Relaxed structures: R-3c GaF3(10-14) on F-43m SiGe(110)

2 cells of GaF3(10-14) on 3 of SiGe(110), with [20-2-1] along [1-1-2]; the film is strained by −0.8% and −4.6% in the plane and +1.1% along its normal. The learned potential PET-MAD placed the film on the substrate, for up to three pairs of terminations. DFT then relaxed up to 6 Å on each side of the interface, with the rest of the substrate held and the rest of the film rigid, and the same atoms of each slab alone.

The interface (84 F, 28 Ga, 36 Ge, 6 H and 36 Si atoms), relaxed in r2SCAN+rVV10:
190
Lattice="3.9106 5.5305 0 -7.8213 5.5305 0 0 0 56" pbc="T T F"
H 0.014 0.519 6.739
H -1.949 3.64 6.709
H 1.962 3.64 6.709
H -3.897 6.05 6.739
H 0.014 6.05 6.739
H -1.949 9.171 6.709
Si 0.007 1.399 7.947
Si -3.903 6.929 7.947
Si 0.007 6.929 7.947
Ge -1.948 2.748 7.962
Ge -5.858 8.278 7.962
Ge -1.948 8.278 7.962
Si -5.86 4.153 9.881
Si -1.95 4.153 9.881
Si 1.961 4.153 9.881
Ge -7.814 5.533 9.882
Ge -3.903 5.533 9.882
Ge 0.007 5.533 9.882
Si 0.003 1.384 11.834
Ge -1.952 2.767 11.836
Si -3.908 6.914 11.834
Si 0.003 6.914 11.834
Ge -5.862 8.297 11.836
Ge -1.952 8.297 11.836
Ge 0 0 13.79
Si -5.866 4.148 13.79
Si -1.955 4.148 13.79
Si 1.955 4.148 13.79
Ge -3.911 5.53 13.79
Ge 0 5.531 13.79
Si 0 1.383 15.745
Ge -1.955 2.765 15.745
Ge 1.955 2.765 15.745
Si -3.911 6.913 15.745
Si 0 6.913 15.745
Ge -1.955 8.296 15.745
Ge 0 0 17.701
Si -5.866 4.148 17.701
Si -1.955 4.148 17.701
Si 1.955 4.148 17.701
Ge -3.911 5.53 17.701
Ge 0 5.531 17.701
Si 0 1.383 19.656
Ge -1.955 2.765 19.656
Ge 1.955 2.765 19.656
Si -3.911 6.913 19.656
Si 0 6.913 19.656
Ge -1.955 8.296 19.656
Ge 0 0 21.611
Si -5.866 4.148 21.611
Si -1.955 4.148 21.611
Si 1.955 4.148 21.611
Ge -3.911 5.53 21.611
Ge 0 5.531 21.611
Si 0 1.383 23.567
Ge -1.955 2.765 23.567
Ge 1.955 2.765 23.567
Si -3.911 6.913 23.567
Si 0 6.913 23.567
Ge -1.955 8.296 23.567
Ge 0.003 0.015 25.524
Si -1.932 4.17 25.514
Si 1.98 4.154 25.497
Ge -3.92 5.489 25.53
Si -1.973 9.647 25.523
Ge 0.036 5.554 25.558
Ge -1.968 8.163 27.425
Ge -5.87 8.258 27.405
Si -0.013 1.374 27.491
Ge -1.891 2.884 27.505
Si -3.954 6.84 27.516
Si 0.106 6.973 27.537
Si -2.147 9.74 29.146
Si 2.199 4.174 29.255
Si -1.825 4.289 29.548
Ge -4.032 5.376 29.483
Ge 0.227 5.54 29.476
Ge 0.025 0.229 29.594
F -1.254 2.84 30.374
F -5.42 8.669 30.532
F -2.193 8.668 30.588
F -1.993 4.736 31.412
Ga -4.789 6.011 31.835
Ga 0.618 6.063 31.895
F 0.43 4.096 32.153
F -6.527 5.104 32.17
F -3.25 7.116 32.242
F -2.822 2.387 32.259
Ga -1.196 3.26 32.32
Ga -3.025 8.893 32.337
F -0.264 1.814 33.023
F -4.686 9.262 32.999
F -4.06 4.696 33.062
F -0.826 6.464 33.072
F -5.539 6.889 33.511
F 1.693 5.766 33.553
F -1.582 4.071 33.95
F -2.043 8.664 33.871
Ga 0.77 1.649 34.619
F 1.059 3.478 34.674
Ga 2.586 4.517 34.657
F -7.498 5.384 34.659
F -3.558 2.628 34.772
Ga -3.237 4.469 34.75
F -2.854 6.295 34.763
Ga -1.23 7.192 34.757
F -4.84 4.84 35.636
F -0.35 5.806 35.643
F -4.287 8.664 35.625
F -0.831 2.05 35.652
F 2.106 5.258 36.31
F -6.174 6.964 36.278
F -2.34 4.236 36.413
F -1.764 7.97 36.396
Ga -1.419 2.845 37.291
F 0.165 3.8 37.287
Ga -5.33 5.61 37.291
Ga 0.537 5.609 37.295
F -3.746 6.566 37.287
F 0.909 7.419 37.292
Ga -3.374 8.374 37.295
F -3.002 10.184 37.292
F -0.531 1.491 38.262
F -4.442 4.256 38.262
F -1.048 5.997 38.255
F -4.959 8.762 38.255
F -1.94 3.634 38.944
F -5.85 6.399 38.944
F 1.449 5.376 38.951
F -2.462 8.142 38.951
Ga 0.39 1.254 39.911
F 0.762 3.064 39.909
Ga -3.52 4.02 39.911
Ga 2.345 4.021 39.908
F -3.148 5.829 39.909
Ga -1.566 6.786 39.908
F 0.019 7.741 39.904
F -3.892 10.507 39.904
F -1.194 1.642 40.872
F -5.105 4.408 40.872
F -0.677 5.432 40.879
F -4.588 8.197 40.879
F -2.608 3.787 41.567
F 1.825 4.81 41.56
F -6.519 6.552 41.567
F -2.086 7.575 41.56
Ga -1.712 2.431 42.524
F -0.128 3.387 42.52
Ga -5.622 5.196 42.524
Ga 0.244 5.195 42.527
F -4.038 6.152 42.52
F 0.616 7.005 42.525
Ga -3.667 7.961 42.527
F -3.295 9.77 42.525
F -0.824 1.077 43.495
F -4.734 3.843 43.495
F -1.34 5.583 43.488
F -5.251 8.349 43.488
F -2.224 3.204 44.186
F 1.135 4.969 44.191
F -6.135 5.969 44.186
F -2.775 7.734 44.191
Ga 0.118 0.821 45.139
F 0.441 2.646 45.117
Ga -3.793 3.586 45.139
Ga 2.023 3.617 45.141
F -3.47 5.411 45.117
Ga -1.888 6.382 45.141
F -0.277 7.301 45.114
F -4.188 10.066 45.114
F -1.497 1.126 46.041
F -5.408 3.891 46.041
F -1.066 4.977 46.069
F -4.976 7.743 46.069
F -2.912 3.327 46.835
F 1.479 4.367 46.835
F -6.823 6.092 46.835
F -2.432 7.132 46.835
F -0.417 2.892 47.609
F -4.327 5.657 47.609
F 0.227 6.59 47.607
F -3.683 9.355 47.607
Ga -2.001 1.903 47.676
Ga -5.912 4.669 47.676
Ga -0.148 4.759 47.698
Ga -4.058 7.524 47.698
F 2.339 6.524 49.085
F -1.572 9.29 49.085
F -1.042 4.844 49.171
F -4.952 7.61 49.171

The strained slab of R-3c GaF3(10-14) alone (84 F and 28 Ga atoms), relaxed in r2SCAN+rVV10:
112
Lattice="3.9106 5.5305 0 -7.8213 5.5305 0 0 0 32" pbc="T T F"
F -1.437 3.976 6.81
F -1.846 8.411 6.809
F 2.22 5.609 6.921
F -5.444 6.875 6.928
F -2.592 2.089 8.25
Ga -0.995 3.066 8.219
Ga 1.105 5.75 8.245
Ga -4.933 5.868 8.247
Ga -2.848 8.524 8.22
F 0.676 3.933 8.274
F -6.505 4.861 8.279
F -3.243 6.694 8.251
F -0.083 1.655 9.076
F -4.002 4.431 9.059
F -0.557 6.145 9.062
F -4.481 8.913 9.079
F -1.503 3.841 9.848
F -1.948 8.3 9.85
F 1.959 5.551 9.898
F -5.403 6.611 9.898
Ga 0.792 1.401 10.774
F 1.189 3.214 10.79
Ga 2.804 4.125 10.776
Ga -3.116 4.163 10.754
F -2.718 5.975 10.776
Ga -1.107 6.889 10.756
F 0.466 7.871 10.774
F -3.442 10.636 10.789
F -0.787 1.78 11.709
F -4.684 4.545 11.711
F -0.221 5.534 11.708
F -4.131 8.294 11.709
F -2.198 3.916 12.42
F 2.264 4.91 12.436
F -6.114 6.683 12.437
F -1.652 7.678 12.417
Ga -1.289 2.546 13.368
F 0.295 3.502 13.364
Ga -5.199 5.311 13.368
Ga 0.667 5.31 13.371
F -3.615 6.267 13.364
F 1.039 7.12 13.369
Ga -3.244 8.076 13.371
F -2.872 9.885 13.369
F -0.401 1.193 14.339
F -4.311 3.958 14.339
F -0.917 5.699 14.332
F -4.828 8.464 14.332
F -1.809 3.335 15.02
F 1.58 5.078 15.027
F -5.72 6.101 15.02
F -2.331 7.843 15.027
Ga 0.521 0.956 15.987
F 0.893 2.765 15.985
Ga -3.39 3.721 15.987
Ga 2.476 3.722 15.984
F -3.018 5.53 15.985
Ga -1.435 6.487 15.984
F 0.149 7.443 15.98
F -3.761 10.208 15.98
F -1.064 1.344 16.948
F -4.974 4.109 16.948
F -0.547 5.133 16.955
F -4.458 7.899 16.955
F -2.478 3.488 17.643
F 1.955 4.511 17.636
F -6.388 6.253 17.643
F -1.956 7.276 17.636
Ga -1.582 2.132 18.6
F 0.003 3.088 18.596
Ga -5.492 4.898 18.6
Ga 0.374 4.897 18.604
F -3.908 5.853 18.596
F 0.747 6.706 18.601
Ga -3.536 7.662 18.604
F -3.164 9.471 18.601
F -0.693 0.779 19.571
F -4.604 3.544 19.571
F -1.21 5.285 19.564
F -5.121 8.05 19.564
F -2.094 2.905 20.263
F 1.266 4.67 20.267
F -6.005 5.67 20.263
F -2.645 7.436 20.267
Ga 0.248 0.522 21.216
F 0.572 2.347 21.194
Ga -3.663 3.287 21.216
Ga 2.154 3.318 21.217
F -3.339 5.112 21.194
Ga -1.757 6.083 21.217
F -0.147 7.002 21.19
F -4.058 9.768 21.19
F -0.935 4.678 22.145
F 2.544 6.358 22.118
F -4.846 7.444 22.145
F -1.367 9.123 22.118
F -2.782 3.028 22.911
F 1.609 4.068 22.911
F -6.692 5.793 22.911
F -2.302 6.834 22.911
F -0.286 2.593 23.686
F -4.197 5.358 23.686
F 0.358 6.291 23.683
F -3.553 9.057 23.683
Ga -1.871 1.605 23.752
Ga -5.782 4.37 23.752
Ga -0.017 4.461 23.774
Ga -3.928 7.226 23.774
F -0.911 4.546 25.248
F 2.469 6.226 25.161
F -4.822 7.311 25.248
F -1.441 8.991 25.161
